Relaxed structures from a DFT study of Pt(MeCp)(CH2)(CH3)2 adsorbed on Si-terminated PtSi(011) (axes b < a < c)

They can include metastable forms and reference structures, such as a clean host or a free molecule. Learned potentials proposed many of the starting structures, and made any amorphous part.

A slab (C9H15Pt49Si48), relaxed in rev-vdW-DF2 with the first 48 atoms held:
121
Lattice="13.2958 0 0 -5.9615 11.8844 0 0 0 27.5" pbc="T T F"
Si 6.135 1.099 6
Si 12.101 1.52 6
Si 1.321 4.07 6
Si 7.286 4.491 6
Si -3.494 7.041 6
Si 2.472 7.462 6
Si 4.988 10.012 6
Si -2.342 10.433 6
Pt 3.877 0.831 6.859
Pt 8.06 2.352 6.859
Pt -0.938 3.802 6.859
Pt 3.245 5.323 6.859
Pt 7.544 6.773 6.859
Pt -1.569 8.294 6.859
Pt 2.729 9.744 6.859
Pt 6.912 11.265 6.859
Pt 10.164 0.376 7.21
Pt 1.167 1.826 7.21
Pt 5.35 3.347 7.21
Pt 9.648 4.797 7.21
Pt 0.535 6.318 7.21
Pt 4.834 7.768 7.21
Pt -4.279 9.289 7.21
Pt 0.019 10.739 7.21
Si 7.906 0.108 8.069
Si 10.422 2.658 8.069
Si 3.091 3.079 8.069
Si 5.607 5.629 8.069
Si -1.723 6.051 8.069
Si 0.793 8.601 8.069
Si 6.758 9.022 8.069
Si -4.021 11.572 8.069
Si 4.608 0.151 9.099
Si 7.124 2.701 9.099
Si -0.206 3.122 9.099
Si 2.31 5.672 9.099
Si 8.275 6.093 9.099
Si -2.505 8.643 9.099
Si 3.461 9.065 9.099
Si 5.977 11.615 9.099
Pt 0.567 0.984 9.958
Pt 4.866 2.433 9.958
Pt 9.049 3.955 9.958
Pt 0.051 5.405 9.958
Pt 4.234 6.926 9.958
Pt 8.533 8.376 9.958
Pt -0.58 9.897 9.958
Pt 3.719 11.347 9.958
Pt 6.955 0.487 10.236
Pt 11.175 1.965 10.274
Pt 2.135 3.445 10.262
Pt 6.359 4.938 10.264
Pt -2.68 6.413 10.262
Pt 1.535 7.895 10.252
Pt 5.806 9.386 10.254
Pt -3.27 10.88 10.26
Si 2.835 1.302 11.117
Si 8.945 1.644 11.121
Si -1.971 4.273 11.127
Si 4.127 4.61 11.111
Si 6.518 7.242 11.107
Si -0.699 7.58 11.13
Si 1.729 10.202 11.076
Si 7.793 10.553 11.122
Si -0.465 1.226 12.3
Si 5.521 1.658 12.271
Si 8.06 4.2 12.28
Si 0.693 4.623 12.298
Si 3.207 7.148 12.283
Si 9.207 7.598 12.292
Si -1.606 10.142 12.3
Si 4.38 10.561 12.304
Pt 0.397 11.343 12.895
Pt 1.525 2.431 13.038
Pt 5.731 3.949 13.043
Pt 5.207 8.353 13.008
Pt 10.496 0.962 13.096
Pt 10.025 5.418 13.05
Pt 0.86 6.932 13.081
Pt -3.922 9.904 13.056
Pt 3.564 0.438 13.196
Pt 7.836 1.921 13.204
Pt -1.263 3.389 13.214
Pt 3.004 4.862 13.184
Pt 7.254 6.365 13.186
Pt -1.786 7.879 13.228
Pt 2.439 9.322 13.169
Pt 6.678 10.813 13.201
Si -1.015 5.692 14.149
Si 4.976 6.094 14.114
Si 2.543 11.629 14.149
Si 1.283 0.183 14.169
Si 3.808 2.723 14.161
Si 9.756 3.159 14.172
Si 7.464 8.655 14.165
Si 0.204 9.183 14.184
H 2.548 6.662 15.52
H 5.111 10.651 15.795
C 0.288 9.722 15.93
Pt 2.409 10.419 16.082
H -0.394 10.565 16.121
H 10.438 0.338 16.347
H 6.668 0.657 16.331
C 2.446 7.288 16.402
H 4.325 8.503 16.38
C 4.385 11.133 16.467
H 0.099 8.912 16.647
C 3.29 8.427 16.718
C 7.596 0.35 16.83
H 8.33 1.165 16.791
H 0.689 6.399 17.41
C 1.493 7.136 17.4
H 4.639 10.876 17.506
H 7.388 0.083 17.877
C 2.795 8.946 17.969
C 1.68 8.158 18.366
H 3.315 9.637 18.629
H -0.04 9.059 19.268
C 0.815 8.416 19.549
H 0.395 7.485 19.954
H 1.361 8.938 20.347

A slab (C9H15Pt49Si48), relaxed in rev-vdW-DF2 with the first 48 atoms held:
121
Lattice="13.2958 0 0 -5.9615 11.8844 0 0 0 27.5" pbc="T T F"
Si 6.135 1.099 6
Si 12.101 1.52 6
Si 1.321 4.07 6
Si 7.286 4.491 6
Si -3.494 7.041 6
Si 2.472 7.462 6
Si 4.988 10.012 6
Si -2.342 10.433 6
Pt 3.877 0.831 6.859
Pt 8.06 2.352 6.859
Pt -0.938 3.802 6.859
Pt 3.245 5.323 6.859
Pt 7.544 6.773 6.859
Pt -1.569 8.294 6.859
Pt 2.729 9.744 6.859
Pt 6.912 11.265 6.859
Pt 10.164 0.376 7.21
Pt 1.167 1.826 7.21
Pt 5.35 3.347 7.21
Pt 9.648 4.797 7.21
Pt 0.535 6.318 7.21
Pt 4.834 7.768 7.21
Pt -4.279 9.289 7.21
Pt 0.019 10.739 7.21
Si 7.906 0.108 8.069
Si 10.422 2.658 8.069
Si 3.091 3.079 8.069
Si 5.607 5.629 8.069
Si -1.723 6.051 8.069
Si 0.793 8.601 8.069
Si 6.758 9.022 8.069
Si -4.021 11.572 8.069
Si 4.608 0.151 9.099
Si 7.124 2.701 9.099
Si -0.206 3.122 9.099
Si 2.31 5.672 9.099
Si 8.275 6.093 9.099
Si -2.505 8.643 9.099
Si 3.461 9.065 9.099
Si 5.977 11.615 9.099
Pt 0.567 0.984 9.958
Pt 4.866 2.433 9.958
Pt 9.049 3.955 9.958
Pt 0.051 5.405 9.958
Pt 4.234 6.926 9.958
Pt 8.533 8.376 9.958
Pt -0.58 9.897 9.958
Pt 3.719 11.347 9.958
Pt 11.183 1.973 10.245
Pt -2.685 6.407 10.249
Pt 6.948 0.46 10.275
Pt 2.136 3.443 10.262
Pt 6.36 4.941 10.264
Pt 1.556 7.912 10.262
Pt 5.799 9.385 10.258
Pt -3.269 10.883 10.26
Si 2.841 1.3 11.126
Si 8.937 1.654 11.088
Si -1.971 4.271 11.118
Si 4.125 4.614 11.113
Si 6.502 7.245 11.12
Si -0.696 7.587 11.081
Si 1.726 10.199 11.138
Si 7.793 10.551 11.12
Si -0.423 1.219 12.283
Si 5.526 1.633 12.278
Si 8.046 4.201 12.282
Si 0.702 4.612 12.293
Si 3.205 7.179 12.294
Si 9.174 7.596 12.284
Si -1.589 10.146 12.299
Si 4.372 10.547 12.309
Pt 10.531 0.987 12.971
Pt 1.543 2.43 13.049
Pt 5.722 3.945 13.029
Pt 10.011 5.404 13.027
Pt 0.875 6.935 13.032
Pt 5.183 8.371 13.049
Pt -3.913 9.902 13.046
Pt -1.814 7.839 13.147
Pt 0.387 11.329 13.068
Pt 3.576 0.435 13.215
Pt 7.831 1.919 13.173
Pt -1.252 3.387 13.195
Pt 3.003 4.873 13.184
Pt 7.231 6.369 13.198
Pt 6.682 10.81 13.205
Pt 2.416 9.367 13.316
Si -1.016 5.684 14.124
Si 4.961 6.087 14.143
Si 0.139 9.083 14.146
Si 2.671 11.685 14.096
Si 1.29 0.172 14.172
Si 3.815 2.734 14.172
Si 9.767 3.139 14.166
Si 7.474 8.659 14.171
H 3.113 7.291 15.663
C 3.182 11.732 15.949
H 9.85 0.71 15.99
H 6.352 0.971 15.958
C -0.216 8.994 15.964
H 4.696 10.005 15.982
H 1.472 6.67 16.054
H -0.649 8.023 16.245
C 2.305 7.293 16.405
H -0.829 9.811 16.377
C 3.846 10.483 16.47
Pt 1.737 9.263 16.626
H 7.468 2.121 16.682
C 6.998 1.134 16.838
C 8.036 0.075 16.954
H 2.674 6.934 17.377
H 6.368 1.178 17.737
C 3.398 10.224 17.77
C 2.294 11.143 18.043
H 0.474 7.586 18.289
C 0.901 8.582 18.448
H 3.858 9.548 18.49
H 0.115 9.284 18.752
H 1.725 11.174 18.971
H 1.698 8.536 19.201

A slab (C9H15Pt49Si48), relaxed in rev-vdW-DF2 with the first 48 atoms held:
121
Lattice="13.2958 0 0 -5.9615 11.8844 0 0 0 27.5" pbc="T T F"
Si 6.135 1.099 6
Si 12.101 1.52 6
Si 1.321 4.07 6
Si 7.286 4.491 6
Si -3.494 7.041 6
Si 2.472 7.462 6
Si 4.988 10.012 6
Si -2.342 10.433 6
Pt 3.877 0.831 6.859
Pt 8.06 2.352 6.859
Pt -0.938 3.802 6.859
Pt 3.245 5.323 6.859
Pt 7.544 6.773 6.859
Pt -1.569 8.294 6.859
Pt 2.729 9.744 6.859
Pt 6.912 11.265 6.859
Pt 10.164 0.376 7.21
Pt 1.167 1.826 7.21
Pt 5.35 3.347 7.21
Pt 9.648 4.797 7.21
Pt 0.535 6.318 7.21
Pt 4.834 7.768 7.21
Pt -4.279 9.289 7.21
Pt 0.019 10.739 7.21
Si 7.906 0.108 8.069
Si 10.422 2.658 8.069
Si 3.091 3.079 8.069
Si 5.607 5.629 8.069
Si -1.723 6.051 8.069
Si 0.793 8.601 8.069
Si 6.758 9.022 8.069
Si -4.021 11.572 8.069
Si 4.608 0.151 9.099
Si 7.124 2.701 9.099
Si -0.206 3.122 9.099
Si 2.31 5.672 9.099
Si 8.275 6.093 9.099
Si -2.505 8.643 9.099
Si 3.461 9.065 9.099
Si 5.977 11.615 9.099
Pt 0.567 0.984 9.958
Pt 4.866 2.433 9.958
Pt 9.049 3.955 9.958
Pt 0.051 5.405 9.958
Pt 4.234 6.926 9.958
Pt 8.533 8.376 9.958
Pt -0.58 9.897 9.958
Pt 3.719 11.347 9.958
Pt 6.95 0.475 10.249
Pt 11.173 1.967 10.256
Pt 2.135 3.444 10.263
Pt 6.359 4.939 10.263
Pt -2.682 6.41 10.26
Pt 1.547 7.906 10.266
Pt 5.803 9.383 10.269
Pt -3.268 10.882 10.254
Si 2.842 1.302 11.121
Si 8.938 1.64 11.11
Si -1.957 4.266 11.104
Si 4.127 4.61 11.123
Si 6.508 7.24 11.11
Si -0.705 7.594 11.119
Si 1.712 10.215 11.101
Si 7.792 10.561 11.107
Si -0.416 1.226 12.288
Si 5.522 1.654 12.283
Si 8.042 4.194 12.286
Si 0.73 4.621 12.299
Si 3.224 7.166 12.289
Si 9.208 7.561 12.277
Si -1.579 10.138 12.303
Si 4.389 10.566 12.278
Pt 10.556 0.98 13.025
Pt 5.724 3.956 13.045
Pt 10.052 5.373 13.041
Pt 0.893 6.93 13.043
Pt 5.199 8.375 13.041
Pt -3.9 9.88 13.019
Pt 0.404 11.345 12.999
Pt 1.556 2.431 13.052
Pt 3.575 0.421 13.2
Pt 7.826 1.885 13.197
Pt -1.217 3.412 13.193
Pt 3.027 4.876 13.207
Pt 7.239 6.362 13.194
Pt -1.788 7.84 13.239
Pt 2.447 9.356 13.196
Pt 6.691 10.82 13.195
Si 9.78 3.113 14.045
Si 7.466 8.664 14.07
Si 0.185 9.081 14.086
Si 1.302 0.163 14.171
Si 3.817 2.72 14.177
Si -0.988 5.719 14.235
Si 4.96 6.112 14.18
Si 2.673 11.626 14.159
H 8.662 8.224 15.808
H 8.742 5.301 15.92
C -0.099 9.432 15.949
C -0.695 5.624 16.026
H 0.077 10.528 15.983
H 10.228 4.313 16.174
H -2.324 9.749 16.23
H 0.269 6.053 16.327
Pt -2.426 6.93 16.27
H -0.885 4.657 16.51
C 9.693 5.234 16.468
C -1.466 9.128 16.48
H 1.904 8.66 16.729
C 9.117 7.945 16.8
C 0.822 8.698 16.864
H 8.374 7.324 17.322
H -4.033 8.882 17.361
H 9.467 5.166 17.547
C -1.31 8.358 17.641
C 0.116 8.08 17.846
H -2.033 8.284 18.456
H 0.244 6.213 18.892
H 1.736 7.189 18.947
C 0.639 7.239 18.961
H 0.323 7.637 19.939

A slab (C9H15Pt49Si48), relaxed in rev-vdW-DF2 with the first 48 atoms held:
121
Lattice="13.2958 0 0 -5.9615 11.8844 0 0 0 27.5" pbc="T T F"
Si 6.135 1.099 6
Si 12.101 1.52 6
Si 1.321 4.07 6
Si 7.286 4.491 6
Si -3.494 7.041 6
Si 2.472 7.462 6
Si 4.988 10.012 6
Si -2.342 10.433 6
Pt 3.877 0.831 6.859
Pt 8.06 2.352 6.859
Pt -0.938 3.802 6.859
Pt 3.245 5.323 6.859
Pt 7.544 6.773 6.859
Pt -1.569 8.294 6.859
Pt 2.729 9.744 6.859
Pt 6.912 11.265 6.859
Pt 10.164 0.376 7.21
Pt 1.167 1.826 7.21
Pt 5.35 3.347 7.21
Pt 9.648 4.797 7.21
Pt 0.535 6.318 7.21
Pt 4.834 7.768 7.21
Pt -4.279 9.289 7.21
Pt 0.019 10.739 7.21
Si 7.906 0.108 8.069
Si 10.422 2.658 8.069
Si 3.091 3.079 8.069
Si 5.607 5.629 8.069
Si -1.723 6.051 8.069
Si 0.793 8.601 8.069
Si 6.758 9.022 8.069
Si -4.021 11.572 8.069
Si 4.608 0.151 9.099
Si 7.124 2.701 9.099
Si -0.206 3.122 9.099
Si 2.31 5.672 9.099
Si 8.275 6.093 9.099
Si -2.505 8.643 9.099
Si 3.461 9.065 9.099
Si 5.977 11.615 9.099
Pt 0.567 0.984 9.958
Pt 4.866 2.433 9.958
Pt 9.049 3.955 9.958
Pt 0.051 5.405 9.958
Pt 4.234 6.926 9.958
Pt 8.533 8.376 9.958
Pt -0.58 9.897 9.958
Pt 3.719 11.347 9.958
Pt 6.95 0.475 10.249
Pt 11.173 1.967 10.256
Pt 2.135 3.444 10.263
Pt 6.36 4.939 10.263
Pt -2.682 6.41 10.26
Pt 1.547 7.906 10.265
Pt 5.803 9.383 10.269
Pt -3.268 10.882 10.254
Si 2.842 1.301 11.121
Si 8.938 1.64 11.11
Si -1.957 4.266 11.104
Si 4.127 4.61 11.123
Si 6.509 7.239 11.111
Si -0.704 7.593 11.117
Si 1.712 10.215 11.101
Si 7.793 10.56 11.107
Si -0.416 1.224 12.288
Si 5.522 1.654 12.283
Si 8.042 4.194 12.286
Si 0.73 4.62 12.299
Si 3.225 7.166 12.289
Si 9.208 7.56 12.277
Si -1.579 10.137 12.303
Si 4.39 10.564 12.277
Pt 10.556 0.979 13.024
Pt 5.724 3.955 13.045
Pt 10.052 5.373 13.044
Pt 0.894 6.929 13.041
Pt 5.199 8.374 13.042
Pt -3.899 9.879 13.02
Pt 0.405 11.344 13.001
Pt 1.556 2.43 13.052
Pt 3.576 0.42 13.2
Pt 7.827 1.884 13.197
Pt -1.217 3.41 13.19
Pt 3.027 4.875 13.207
Pt 7.24 6.361 13.195
Pt -1.787 7.838 13.237
Pt 2.447 9.356 13.195
Pt 6.692 10.818 13.195
Si 9.781 3.111 14.043
Si 7.468 8.662 14.074
Si 0.185 9.08 14.085
Si 1.303 0.162 14.171
Si 3.818 2.72 14.177
Si -0.987 5.717 14.234
Si 4.961 6.111 14.18
Si 2.673 11.624 14.159
H 8.699 8.227 15.809
H 8.766 5.261 15.933
C -0.673 5.603 16.021
C -0.096 9.423 15.95
H 0.071 10.519 15.989
H 10.26 4.281 16.179
H -2.322 9.722 16.246
H 0.292 6.033 16.317
Pt -2.409 6.901 16.272
H -0.856 4.633 16.5
C 9.721 5.198 16.476
C -1.459 9.105 16.487
H 1.916 8.66 16.715
C 9.129 7.91 16.799
C 0.835 8.69 16.856
H 8.372 7.278 17.286
H -4.024 8.827 17.395
H 9.5 5.128 17.555
C -1.291 8.329 17.642
C 0.138 8.059 17.837
H -2.009 8.243 18.46
H 0.284 6.187 18.873
C 0.675 7.215 18.943
H 1.772 7.17 18.918
H 0.368 7.607 19.926

A slab (C9H15Pt49Si48), relaxed in rev-vdW-DF2 with the first 48 atoms held:
121
Lattice="13.2958 0 0 -5.9615 11.8844 0 0 0 27.5" pbc="T T F"
Si 6.135 1.099 6
Si 12.101 1.52 6
Si 1.321 4.07 6
Si 7.286 4.491 6
Si -3.494 7.041 6
Si 2.472 7.462 6
Si 4.988 10.012 6
Si -2.342 10.433 6
Pt 3.877 0.831 6.859
Pt 8.06 2.352 6.859
Pt -0.938 3.802 6.859
Pt 3.245 5.323 6.859
Pt 7.544 6.773 6.859
Pt -1.569 8.294 6.859
Pt 2.729 9.744 6.859
Pt 6.912 11.265 6.859
Pt 10.164 0.376 7.21
Pt 1.167 1.826 7.21
Pt 5.35 3.347 7.21
Pt 9.648 4.797 7.21
Pt 0.535 6.318 7.21
Pt 4.834 7.768 7.21
Pt -4.279 9.289 7.21
Pt 0.019 10.739 7.21
Si 7.906 0.108 8.069
Si 10.422 2.658 8.069
Si 3.091 3.079 8.069
Si 5.607 5.629 8.069
Si -1.723 6.051 8.069
Si 0.793 8.601 8.069
Si 6.758 9.022 8.069
Si -4.021 11.572 8.069
Si 4.608 0.151 9.099
Si 7.124 2.701 9.099
Si -0.206 3.122 9.099
Si 2.31 5.672 9.099
Si 8.275 6.093 9.099
Si -2.505 8.643 9.099
Si 3.461 9.065 9.099
Si 5.977 11.615 9.099
Pt 0.567 0.984 9.958
Pt 4.866 2.433 9.958
Pt 9.049 3.955 9.958
Pt 0.051 5.405 9.958
Pt 4.234 6.926 9.958
Pt 8.533 8.376 9.958
Pt -0.58 9.897 9.958
Pt 3.719 11.347 9.958
Pt 11.167 1.951 10.237
Pt 6.359 4.929 10.249
Pt 6.957 0.475 10.272
Pt 2.143 3.439 10.252
Pt -2.687 6.425 10.293
Pt 1.537 7.908 10.277
Pt 5.8 9.388 10.266
Pt -3.26 10.879 10.25
Si -1.952 4.268 11.033
Si 2.857 1.297 11.11
Si 8.938 1.636 11.129
Si 4.128 4.608 11.127
Si 6.501 7.233 11.095
Si 1.704 10.211 11.129
Si 7.798 10.564 11.093
Si -0.694 7.593 11.169
Si -0.42 1.211 12.264
Si 5.555 1.639 12.293
Si 8.062 4.176 12.296
Si 0.742 4.627 12.284
Si 3.235 7.156 12.3
Si 9.217 7.587 12.268
Si -1.547 10.134 12.293
Si 4.387 10.539 12.301
Pt 10.528 0.969 13.027
Pt 1.56 2.434 13.017
Pt 5.74 3.933 13.042
Pt -3.893 9.895 12.998
Pt -1.232 3.394 13.077
Pt 10.012 5.411 13.089
Pt 0.892 6.913 13.092
Pt 5.24 8.352 13.065
Pt 0.427 11.354 13.052
Pt 3.596 0.414 13.183
Pt 3.034 4.863 13.221
Pt 7.254 6.353 13.172
Pt 2.441 9.317 13.212
Pt 6.703 10.828 13.184
Pt 7.875 1.919 13.258
Pt -1.806 7.872 13.303
Si 1.307 0.178 14.118
Si -1.032 5.677 14.117
Si 4.974 6.112 14.13
Si 7.524 8.675 14.084
Si 3.814 2.699 14.17
Si 9.854 3.161 14.154
Si 0.163 9.105 14.183
Si 2.688 11.617 14.171
Pt 9.347 6.555 15.719
H 11.316 0.711 15.762
C 7.966 8.288 15.796
C -1.131 5.085 15.937
C 10.303 3.47 16.022
C -0.644 3.676 16.124
C 11.633 2.784 16.242
H 0.412 3.413 16.212
C 10.656 4.959 16.291
H 8.466 9.125 16.305
H 7.083 7.975 16.372
H 7.24 5.346 16.515
C 11.753 1.337 16.561
H -0.611 5.817 16.578
H -0.494 1.034 16.692
H 9.498 3.095 16.675
H -2.627 8.489 16.767
C 8.065 5.758 17.116
C -3.059 7.605 17.256
H 10.622 5.046 17.393
H 11.197 1.102 17.485
H 8.567 4.968 17.686
H -2.275 6.997 17.723
H 7.687 6.528 17.799
H -3.798 7.909 18.009
